Relaxed structures: I-42d ZnCN2(110) on Pca21 CoAsS(120)

2 cells of ZnCN2(110) on 1 of CoAsS(120), with [001] along [001]; the film is strained by +1.6% and +0.9% in the plane and −2.1% along its normal. The learned potential PET-MAD placed the film on the substrate, for up to three pairs of terminations. DFT then relaxed up to 6 Å on each side of the interface, with the rest of the substrate held and the rest of the film rigid, and the same atoms of each slab alone.

The interface (36 As, 24 C, 36 Co, 48 N, 36 S and 24 Zn atoms), relaxed in r2SCAN+rVV10:
204
Lattice="5.5386 0 0 0 12.3994 0 0 0 53.76" pbc="T T F"
S 3.462 7.248 6.607
Co 5.447 7.909 7.05
As 1.962 11.441 7.125
S 0.72 5.929 7.266
As 1.943 8.905 7.353
Co 2.699 5.725 8.132
Co 0.085 11.595 8.385
S 3.455 11.456 8.935
As 4.843 5.232 8.953
S 3.49 2.221 9.055
As 4.841 8.38 9.145
Co 5.487 3.012 9.435
Co 2.757 9.311 9.511
S 0.705 0.9 9.633
As 2.087 3.952 9.577
As 2.09 7.104 9.796
S 0.684 10.124 9.771
Co 2.776 0.621 10.511
Co 5.525 6.777 10.714
As 4.903 0.317 11.459
S 3.448 6.491 11.522
As 4.874 3.441 11.566
S 3.447 9.654 11.588
Co 0.011 10.471 11.849
Co 2.767 4.381 11.89
As 2.131 11.442 12.144
As 2.121 2.15 12.174
S 0.677 5.2 12.155
S 0.668 8.324 12.225
Co 2.772 8.049 13.036
Co 0.003 1.845 13.156
S 3.435 1.559 13.983
S 3.435 4.685 14.036
As 4.888 7.75 13.988
As 4.888 10.876 14.04
Co 0.003 5.518 14.303
Co 2.772 11.817 14.371
S 0.666 0.25 14.638
As 2.119 6.459 14.634
S 0.666 3.377 14.691
As 2.119 9.585 14.686
Co 2.772 3.091 15.518
Co 0.003 9.287 15.638
As 4.888 2.792 16.47
As 4.888 5.918 16.521
S 3.435 9.001 16.465
S 3.435 12.127 16.517
Co 0.003 0.561 16.784
Co 2.772 6.859 16.853
As 2.119 1.502 17.116
S 0.666 7.692 17.12
As 2.119 4.628 17.168
S 0.666 10.819 17.173
Co 2.772 10.533 17.999
Co 0.003 4.329 18.119
S 3.435 4.043 18.946
As 4.888 0.961 19.003
S 3.435 7.17 18.999
As 4.888 10.234 18.951
Co 2.772 1.902 19.334
Co 0.003 8.003 19.266
S 0.666 2.735 19.601
As 2.119 8.944 19.597
As 2.119 12.069 19.649
S 0.666 5.861 19.654
Co 2.772 5.575 20.481
Co 0.003 11.771 20.601
As 4.888 5.277 21.433
S 3.435 11.485 21.428
S 3.435 2.212 21.481
As 4.888 8.402 21.485
Co 0.003 3.045 21.747
Co 2.772 9.343 21.816
S 0.666 0.903 22.136
As 2.119 3.986 22.079
As 2.119 7.112 22.131
S 0.666 10.176 22.083
Co 2.772 0.618 22.962
Co 0.003 6.813 23.082
As 4.892 0.318 23.94
S 3.431 6.531 23.893
As 4.896 3.418 23.974
S 3.435 9.669 23.965
Co 5.532 10.491 24.245
Co 2.776 4.373 24.278
S 0.674 5.203 24.511
S 0.668 8.364 24.594
As 2.099 11.428 24.55
As 2.135 2.136 24.66
Co 2.753 8.084 25.433
Co 0.019 1.838 25.612
S 3.444 4.736 26.347
As 4.859 7.74 26.304
S 3.488 1.535 26.466
As 4.872 10.91 26.542
Co 5.537 5.544 26.601
Co 2.723 11.827 26.698
As 2.096 6.475 26.985
S 0.734 0.244 27.077
S 0.712 3.418 27.172
As 2.075 9.619 27.169
Co 2.859 3.257 27.771
Co 5.472 9.114 27.982
As 4.782 5.871 28.733
S 3.457 8.855 28.868
As 4.814 3.407 29.027
Co 2.721 6.803 29.161
S 0.709 7.609 29.388
N 5.43 12.32 30.869
N 2.738 6.071 31.044
C 4.313 11.951 31.077
N 3.139 11.534 31.243
Zn 0.196 3.324 31.408
C 1.633 5.711 31.433
Zn 2.991 9.602 31.381
N 1.846 2.27 31.563
Zn 1.584 0.212 31.719
N 0.513 5.312 31.742
C 2.952 2.636 31.949
N 4.544 8.486 31.926
Zn 4.42 6.456 32.022
C 0.166 8.856 32.092
N 1.327 9.146 32.339
N 4.058 2.945 32.37
N 1.396 0.051 33.795
N 4.099 6.16 33.988
C 0.266 0.326 34.173
C 2.976 6.509 34.312
Zn 4.383 2.661 34.359
Zn 1.627 8.913 34.357
N 4.668 0.667 34.498
N 0.492 3.743 34.645
N 1.839 6.903 34.561
N 3.256 9.995 34.653
Zn 3.019 12.008 34.833
Zn 0.259 5.747 34.878
C 1.619 3.389 34.978
C 4.386 9.644 34.974
N 2.743 3.1 35.365
N 5.514 9.356 35.351
N 0.015 5.955 36.864
N 2.785 12.155 36.864
C 4.41 5.72 37.237
C 1.64 11.919 37.237
Zn 3.008 3.406 37.353
Zn 0.239 9.605 37.353
N 3.264 5.417 37.557
N 0.494 11.617 37.557
N 4.642 2.318 37.665
N 1.873 8.518 37.665
Zn 4.399 0.305 37.864
Zn 1.63 6.505 37.864
C 0.252 2.62 37.983
C 3.021 8.82 37.983
N 1.395 2.858 38.357
N 4.164 9.057 38.357
N 4.17 0.1 39.873
N 1.4 6.3 39.873
C 3.025 0.334 40.244
C 0.256 6.534 40.244
Zn 1.627 2.649 40.363
Zn 4.397 8.849 40.363
N 1.878 0.637 40.557
N 4.647 6.836 40.557
N 3.257 3.736 40.675
N 0.488 9.935 40.675
Zn 3.016 5.749 40.871
Zn 0.247 11.948 40.871
C 4.404 3.428 40.989
C 1.635 9.628 40.989
N 0.01 3.194 41.359
N 2.779 9.394 41.359
N 2.745 6.008 42.865
N 5.514 12.208 42.865
C 1.637 5.716 43.278
C 4.407 11.916 43.278
Zn 0.273 3.354 43.357
Zn 3.043 9.553 43.357
N 1.912 2.271 43.644
N 4.682 8.471 43.644
N 0.52 5.367 43.654
N 3.289 11.567 43.654
Zn 1.631 0.296 43.814
Zn 4.401 6.496 43.814
C 3.049 2.608 43.968
C 0.28 8.808 43.968
N 4.176 2.879 44.337
N 1.407 9.079 44.337
N 1.38 0.002 45.808
N 4.15 6.202 45.808
C 0.256 0.243 46.205
C 3.025 6.443 46.205
Zn 4.413 2.609 46.401
Zn 0.345 5.589 46.399
Zn 1.644 8.809 46.401
Zn 3.114 11.789 46.399
N 4.654 0.567 46.515
N 1.885 6.767 46.515
N 0.439 3.715 46.762
N 3.208 9.915 46.762
C 1.609 3.307 46.97
C 4.378 9.507 46.97
N 2.718 2.944 47.192
N 5.487 9.144 47.192

The slab of Pca21 CoAsS(120) alone (36 As, 36 Co and 36 S atoms), relaxed in r2SCAN+rVV10:
108
Lattice="5.5386 0 0 0 12.3994 0 0 0 36" pbc="T T F"
S 3.462 7.248 6.55
Co 5.447 7.909 6.993
As 1.962 11.441 7.068
S 0.72 5.929 7.209
As 1.943 8.905 7.297
Co 2.699 5.725 8.075
Co 0.085 11.595 8.328
As 4.843 5.232 8.896
S 3.455 11.456 8.878
S 3.49 2.221 8.998
As 4.841 8.38 9.088
Co 5.487 3.012 9.379
As 2.087 3.952 9.52
Co 2.757 9.311 9.454
S 0.705 0.9 9.576
As 2.09 7.104 9.739
S 0.684 10.124 9.714
Co 2.776 0.621 10.454
Co 5.525 6.777 10.657
As 4.903 0.317 11.402
As 4.874 3.441 11.51
S 3.448 6.491 11.466
S 3.447 9.654 11.531
Co 2.767 4.381 11.833
Co 0.011 10.471 11.792
As 2.121 2.15 12.117
S 0.677 5.2 12.099
As 2.131 11.442 12.087
S 0.668 8.324 12.169
Co 2.772 8.049 12.979
Co 0.003 1.845 13.1
S 3.435 1.559 13.926
As 4.888 7.75 13.931
S 3.435 4.685 13.979
As 4.888 10.876 13.983
Co 0.003 5.518 14.246
Co 2.772 11.817 14.315
S 0.666 0.25 14.581
S 0.666 3.377 14.634
As 2.119 6.459 14.577
As 2.119 9.585 14.629
Co 2.772 3.091 15.461
Co 0.003 9.287 15.581
As 4.888 2.792 16.413
S 3.435 9.001 16.408
As 4.888 5.918 16.465
S 3.435 12.127 16.461
Co 0.003 0.561 16.727
Co 2.772 6.859 16.796
As 2.119 1.502 17.059
As 2.119 4.628 17.111
S 0.666 7.692 17.063
S 0.666 10.819 17.116
Co 2.772 10.533 17.942
Co 0.003 4.329 18.063
As 4.888 0.961 18.946
S 3.435 4.043 18.889
S 3.435 7.17 18.942
As 4.888 10.234 18.895
Co 0.003 8.003 19.209
Co 2.772 1.902 19.278
S 0.666 2.735 19.544
As 2.119 8.944 19.541
S 0.666 5.861 19.597
As 2.119 12.069 19.592
Co 2.772 5.575 20.424
Co 0.003 11.771 20.544
S 3.435 2.212 21.424
As 4.888 5.277 21.376
As 4.888 8.402 21.428
S 3.435 11.485 21.371
Co 0.003 3.045 21.691
Co 2.772 9.343 21.759
As 2.119 3.986 22.022
S 0.666 10.176 22.026
S 0.666 0.903 22.079
As 2.119 7.112 22.074
Co 2.772 0.618 22.906
Co 0.003 6.813 23.026
S 3.433 6.531 23.836
As 4.892 0.316 23.882
As 4.894 3.42 23.919
S 3.438 9.662 23.906
Co 2.775 4.378 24.226
Co 5.535 10.486 24.186
S 0.668 5.205 24.47
S 0.668 8.359 24.545
As 2.103 11.422 24.49
As 2.132 2.139 24.604
Co 2.757 8.083 25.376
Co 0.015 1.839 25.552
S 3.442 4.741 26.296
As 4.858 7.745 26.271
S 3.491 1.553 26.409
As 4.886 10.901 26.47
Co 5.518 5.544 26.581
Co 2.737 11.829 26.629
As 2.072 6.465 26.924
S 0.744 0.236 27.011
S 0.678 3.415 27.121
As 2.109 9.618 27.112
Co 2.856 3.281 27.704
Co 5.5 9.121 27.933
As 4.753 5.87 28.751
S 3.522 8.937 28.796
As 4.788 3.379 28.983
Co 2.726 6.933 29.018
S 0.75 7.612 29.438

The strained slab of I-42d ZnCN2(110) alone (24 C, 48 N and 24 Zn atoms), relaxed in r2SCAN+rVV10:
96
Lattice="5.5386 0 0 0 12.3994 0 0 0 30.24" pbc="T T F"
N 5.484 0.017 7.007
N 2.715 6.216 7.006
C 1.61 5.863 7.263
C 4.379 12.063 7.263
N 0.438 5.455 7.49
N 3.208 11.655 7.491
N 1.871 2.392 7.731
N 4.64 8.591 7.731
Zn 1.634 0.354 7.813
Zn 0.337 3.579 7.837
Zn 4.403 6.554 7.813
Zn 3.106 9.778 7.837
C 3.013 2.721 8.037
C 0.244 8.921 8.037
N 4.143 2.968 8.422
N 1.374 9.168 8.422
N 1.402 0.083 9.897
N 4.171 6.283 9.896
C 0.277 0.355 10.277
C 3.047 6.555 10.277
Zn 4.394 2.668 10.419
Zn 1.625 8.868 10.419
N 4.677 0.695 10.601
N 0.51 3.795 10.594
N 1.907 6.895 10.601
N 3.28 9.995 10.594
Zn 0.273 5.814 10.855
Zn 3.042 12.014 10.855
C 1.629 3.442 10.966
C 4.398 9.641 10.966
N 2.74 3.149 11.379
N 5.509 9.348 11.378
N 0.014 5.967 12.876
N 2.784 12.167 12.876
C 4.409 5.732 13.25
C 1.639 11.931 13.25
Zn 3.007 3.418 13.366
Zn 0.238 9.617 13.366
N 3.263 5.429 13.569
N 0.493 11.629 13.569
N 4.641 2.33 13.677
N 1.872 8.53 13.677
Zn 4.398 0.317 13.877
Zn 1.629 6.517 13.877
C 0.251 2.632 13.996
C 3.021 8.832 13.996
N 1.394 2.87 14.37
N 4.163 9.069 14.37
N 4.169 0.112 15.886
N 1.399 6.312 15.886
C 3.024 0.346 16.257
C 0.255 6.546 16.257
Zn 1.627 2.661 16.375
Zn 4.396 8.861 16.375
N 1.877 0.649 16.57
N 4.646 6.849 16.57
N 3.256 3.748 16.688
N 0.487 9.947 16.688
Zn 3.015 5.761 16.884
Zn 0.246 11.96 16.884
C 4.403 3.44 17.002
C 1.634 9.64 17.002
N 0.009 3.206 17.372
N 2.778 9.406 17.372
N 2.744 6.02 18.878
N 5.513 12.22 18.878
C 1.636 5.728 19.291
C 4.406 11.928 19.291
Zn 0.272 3.366 19.37
Zn 3.042 9.565 19.37
N 1.912 2.283 19.656
N 0.519 5.379 19.666
N 4.681 8.483 19.656
N 3.288 11.579 19.666
Zn 1.63 0.308 19.827
Zn 4.4 6.508 19.827
C 3.048 2.62 19.98
C 0.279 8.82 19.98
N 4.175 2.891 20.35
N 1.406 9.091 20.35
N 1.379 0.014 21.82
N 4.149 6.213 21.82
C 0.255 0.255 22.218
C 3.024 6.455 22.218
Zn 4.412 2.621 22.413
Zn 0.344 5.601 22.412
Zn 1.643 8.821 22.413
Zn 3.113 11.8 22.412
N 4.653 0.579 22.527
N 1.884 6.779 22.527
N 0.438 3.727 22.775
N 3.207 9.927 22.775
C 1.608 3.319 22.982
C 4.377 9.518 22.982
N 2.717 2.956 23.204
N 5.487 9.156 23.204
